Relaxed structures: Fm-3m Li2Se(111) on F-43m InP(111)B

4 cells of Li2Se(111) on 4 of InP(111)B, with [01-1] along [10-1]; the film is strained by −1.1% and −1.1% in the plane and +0.5% along its normal. The learned potential PET-MAD placed the film on the substrate, for up to three pairs of terminations. DFT then relaxed up to 6 Å on each side of the interface, with the rest of the substrate held and the rest of the film rigid, and the same atoms of each slab alone.

The interface (28 In, 48 Li, 28 P and 24 Se atoms), relaxed in r2SCAN+rVV10:
128
Lattice="8.3241 0 0 -4.162 7.2089 0 0 0 56" pbc="T T F"
In 4.173 2.575 6.915
In -2.222 5.916 6.914
In 2.248 5.921 6.913
P 0.015 0.289 7.031
P -1.818 3.456 7.03
P 1.844 3.461 7.027
P 0.013 7.205 7.099
In 0.009 0.018 9.618
In -2.058 3.595 9.619
In 2.071 3.595 9.616
In 0.01 7.208 9.709
P 2.083 1.206 10.507
P 6.259 1.204 10.507
P 0.007 4.796 10.507
P 4.169 4.805 10.488
In 2.081 1.202 13.047
In 6.243 1.202 13.047
In 0 4.806 13.047
In 4.162 4.806 13.047
P 0 2.403 13.897
P 4.162 2.403 13.897
P -2.081 6.007 13.897
P 2.081 6.007 13.897
In 0 2.403 16.445
In 4.162 2.403 16.445
In -2.081 6.007 16.445
In 2.081 6.007 16.445
P 0 0 17.295
P 4.162 0 17.295
P -2.081 3.604 17.295
P 2.081 3.604 17.295
In 0 0 19.844
In 4.162 0 19.844
In -2.081 3.604 19.844
In 2.081 3.604 19.844
P 2.081 1.202 20.693
P 6.243 1.202 20.693
P 0 4.806 20.693
P 4.162 4.806 20.693
In 2.081 1.202 23.242
In 6.243 1.202 23.242
In 0 4.806 23.242
In 4.162 4.806 23.242
P 0.002 2.404 24.106
P 4.158 2.405 24.091
P -2.079 6.008 24.06
P 2.081 6.002 24.09
In 4.274 2.298 26.632
In -2.026 6.05 26.591
In 2.039 6.17 26.629
In -0.092 2.364 26.652
P 2.106 3.624 27.393
P -2.088 3.646 27.582
P -4.135 7.199 27.581
P -0.023 7.202 27.625
Li 4.264 4.883 28.446
In 1.87 3.502 29.858
Li 4.172 0.025 30.036
Li 8.134 0.154 30.022
Li 6.265 3.388 30.024
Se 4.023 4.741 31.055
Se 1.98 1.204 31.167
Se 6.154 1.167 31.237
Se -0.067 4.745 31.163
Li -2.206 5.961 31.918
Li 4.124 2.342 32.026
Li 1.991 6.033 32.025
Li -0.155 2.334 32.103
Li 1.99 1.205 33.744
Li -0.062 4.756 33.743
Li 4.045 4.758 33.713
Li 6.146 1.166 33.75
Se -2.177 5.974 34.542
Se 4.066 2.379 34.627
Se 1.993 5.969 34.626
Se -0.093 2.372 34.654
Li 1.987 3.574 35.48
Li 6.149 3.574 35.48
Li -0.094 7.178 35.48
Li 4.068 7.178 35.48
Li -0.094 2.372 37.201
Li 4.068 2.372 37.201
Li -2.175 5.976 37.201
Li 1.987 5.976 37.201
Se 1.987 3.574 38.069
Se 6.149 3.574 38.069
Se -0.094 7.178 38.069
Se 4.068 7.178 38.069
Li 1.987 1.171 38.936
Li 6.149 1.171 38.936
Li -0.094 4.775 38.936
Li 4.068 4.775 38.936
Li 1.987 3.574 40.658
Li 6.149 3.574 40.658
Li -0.094 7.178 40.658
Li 4.068 7.178 40.658
Se 1.987 1.171 41.525
Se 6.149 1.171 41.525
Se -0.094 4.775 41.525
Se 4.068 4.775 41.525
Li -0.094 2.372 42.393
Li 4.068 2.372 42.393
Li -2.175 5.976 42.393
Li 1.987 5.976 42.393
Li 1.987 1.171 44.114
Li 6.149 1.171 44.114
Li -0.094 4.775 44.114
Li 4.068 4.775 44.114
Se -0.094 2.37 44.961
Se 4.068 2.37 44.961
Se -2.175 5.974 44.961
Se 1.987 5.974 44.961
Li 1.988 3.572 45.842
Li 6.15 3.572 45.842
Li -0.093 7.176 45.842
Li 4.069 7.176 45.842
Li -0.095 2.378 47.531
Li 4.067 2.378 47.531
Li -2.176 5.982 47.531
Li 1.986 5.982 47.531
Se 1.988 3.575 48.439
Se 6.15 3.575 48.439
Se -0.093 7.179 48.439
Se 4.069 7.179 48.439
Li 1.987 1.173 49.137
Li 6.149 1.173 49.137
Li -0.094 4.777 49.137
Li 4.068 4.777 49.137

The strained slab of Fm-3m Li2Se(111) alone (48 Li and 24 Se atoms), relaxed in r2SCAN+rVV10:
72
Lattice="8.3241 0 0 -4.162 7.2089 0 0 0 32" pbc="T T F"
Li 1.994 3.576 6.667
Li 6.154 3.576 6.668
Li -0.09 7.182 6.665
Li 4.07 7.182 6.667
Se 1.989 1.173 7.356
Se 6.151 1.173 7.361
Se -0.089 4.777 7.359
Se 4.072 4.778 7.362
Li -0.09 2.374 8.262
Li 4.072 2.377 8.265
Li -2.175 5.978 8.258
Li 1.989 5.978 8.265
Li 1.987 1.171 9.949
Li 6.149 1.174 9.948
Li -0.093 4.778 9.95
Li 4.069 4.775 9.951
Se -0.095 2.373 10.829
Se 4.067 2.373 10.83
Se -2.175 5.978 10.83
Se 1.987 5.978 10.831
Li 1.986 3.575 11.677
Li 6.148 3.575 11.677
Li -0.095 7.179 11.677
Li 4.067 7.179 11.677
Li -0.095 2.373 13.399
Li 4.067 2.373 13.399
Li -2.176 5.978 13.399
Li 1.986 5.978 13.399
Se 1.986 3.575 14.266
Se 6.148 3.575 14.266
Se -0.095 7.179 14.266
Se 4.067 7.179 14.266
Li 1.986 1.172 15.133
Li 6.148 1.172 15.133
Li -0.095 4.776 15.133
Li 4.067 4.776 15.133
Li 1.986 3.575 16.855
Li 6.148 3.575 16.855
Li -0.095 7.179 16.855
Li 4.067 7.179 16.855
Se 1.986 1.172 17.722
Se 6.148 1.172 17.722
Se -0.095 4.776 17.722
Se 4.067 4.776 17.722
Li -0.095 2.373 18.59
Li 4.067 2.373 18.59
Li -2.176 5.978 18.59
Li 1.986 5.978 18.59
Li 1.986 1.172 20.311
Li 6.148 1.172 20.311
Li -0.095 4.776 20.311
Li 4.067 4.776 20.311
Se -0.096 2.371 21.158
Se 4.066 2.371 21.158
Se -2.177 5.975 21.158
Se 1.985 5.975 21.158
Li 1.987 3.573 22.039
Li 6.149 3.573 22.039
Li -0.094 7.178 22.039
Li 4.068 7.178 22.039
Li -0.097 2.379 23.728
Li 4.065 2.379 23.728
Li -2.178 5.983 23.728
Li 1.984 5.983 23.728
Se 1.986 3.576 24.636
Se 6.148 3.576 24.636
Se -0.095 7.18 24.636
Se 4.068 7.18 24.636
Li 1.986 1.174 25.334
Li 6.148 1.174 25.334
Li -0.095 4.778 25.334
Li 4.067 4.778 25.334

The interface (28 In, 48 Li, 28 P and 24 Se atoms), relaxed in r2SCAN+rVV10:
128
Lattice="8.3241 0 0 -4.162 7.2089 0 0 0 57.6" pbc="T T F"
P -2.079 6.01 6.542
In -2.077 3.839 8.11
In -3.952 7.098 8.116
In -0.203 7.091 8.117
P 6.247 1.202 8.7
In 2.088 3.614 9.001
P 2.087 1.191 9.291
P -0.014 4.817 9.29
P 4.189 4.822 9.291
In 6.242 1.203 11.48
In 2.081 1.203 11.816
In 0.002 4.806 11.816
In 4.161 4.806 11.817
P 0 2.403 12.576
P 4.162 2.403 12.576
P -2.081 6.007 12.576
P 2.081 6.007 12.576
In 0 2.403 15.125
In 4.162 2.403 15.125
In -2.081 6.007 15.125
In 2.081 6.007 15.125
P 0 0 15.975
P 4.162 0 15.975
P -2.081 3.604 15.975
P 2.081 3.604 15.975
In 0 0 18.523
In 4.162 0 18.523
In -2.081 3.604 18.523
In 2.081 3.604 18.523
P 2.081 1.202 19.373
P 6.243 1.202 19.373
P 0 4.806 19.373
P 4.162 4.806 19.373
In 2.081 1.202 21.922
In 6.243 1.202 21.922
In 0 4.806 21.922
In 4.162 4.806 21.922
P 0 2.403 22.771
P 4.162 2.403 22.771
P -2.081 6.007 22.771
P 2.081 6.007 22.771
In -0.01 2.385 25.317
In 4.153 2.401 25.33
In -2.096 6.009 25.318
In 2.085 6.014 25.317
P 4.158 7.203 26.117
P -2.063 3.614 26.184
P 2.046 3.617 26.178
P -0.005 7.178 26.182
In 4.153 0.41 28.703
In 2.438 3.384 28.692
In 5.87 3.385 28.703
In 4.157 7.198 28.653
P 6.316 1.145 29.718
P 1.994 1.155 29.718
P 4.147 4.883 29.719
Li 2.076 1.167 32.276
Li 6.237 1.167 32.276
Li 4.157 4.77 32.276
Li -0.008 4.769 32.479
Se 2.064 3.576 33.119
Se 6.239 3.576 33.12
Se -0.011 7.166 33.116
Se 4.152 7.176 33.124
Li -0.014 2.348 34.002
Li 4.15 2.37 33.979
Li -2.114 5.987 34.001
Li 2.088 5.988 34.001
Li 2.069 3.571 35.689
Li 6.24 3.571 35.69
Li -0.008 7.166 35.688
Li 4.155 7.172 35.694
Se -0.009 2.367 36.601
Se 4.153 2.367 36.586
Se -2.09 5.972 36.601
Se 2.072 5.972 36.6
Li 2.07 1.167 37.458
Li 6.232 1.167 37.458
Li -0.011 4.771 37.458
Li 4.151 4.771 37.458
Li -0.011 2.368 39.18
Li 4.151 2.368 39.18
Li -2.092 5.973 39.18
Li 2.07 5.973 39.18
Se 2.07 1.167 40.047
Se 6.232 1.167 40.047
Se -0.011 4.771 40.047
Se 4.151 4.771 40.047
Li 2.07 3.57 40.914
Li 6.232 3.57 40.914
Li -0.011 7.174 40.914
Li 4.151 7.174 40.914
Li 2.07 1.167 42.636
Li 6.232 1.167 42.636
Li -0.011 4.771 42.636
Li 4.151 4.771 42.636
Se 2.07 3.57 43.504
Se 6.232 3.57 43.504
Se -0.011 7.174 43.504
Se 4.151 7.174 43.504
Li -0.011 2.368 44.371
Li 4.151 2.368 44.371
Li -2.092 5.973 44.371
Li 2.07 5.973 44.371
Li 2.07 3.57 46.093
Li 6.232 3.57 46.093
Li -0.011 7.174 46.093
Li 4.151 7.174 46.093
Se -0.013 2.367 46.94
Se 4.149 2.367 46.94
Se -2.094 5.972 46.94
Se 2.068 5.972 46.94
Li 2.069 1.165 47.821
Li 6.231 1.165 47.821
Li -0.012 4.769 47.821
Li 4.15 4.769 47.821
Li -0.007 2.372 49.51
Li 4.155 2.372 49.51
Li -2.088 5.977 49.51
Li 2.074 5.977 49.51
Se 2.071 1.167 50.417
Se 6.233 1.167 50.417
Se -0.01 4.771 50.417
Se 4.152 4.771 50.417
Li 2.072 3.571 51.116
Li 6.234 3.571 51.116
Li -0.009 7.175 51.116
Li 4.153 7.175 51.116
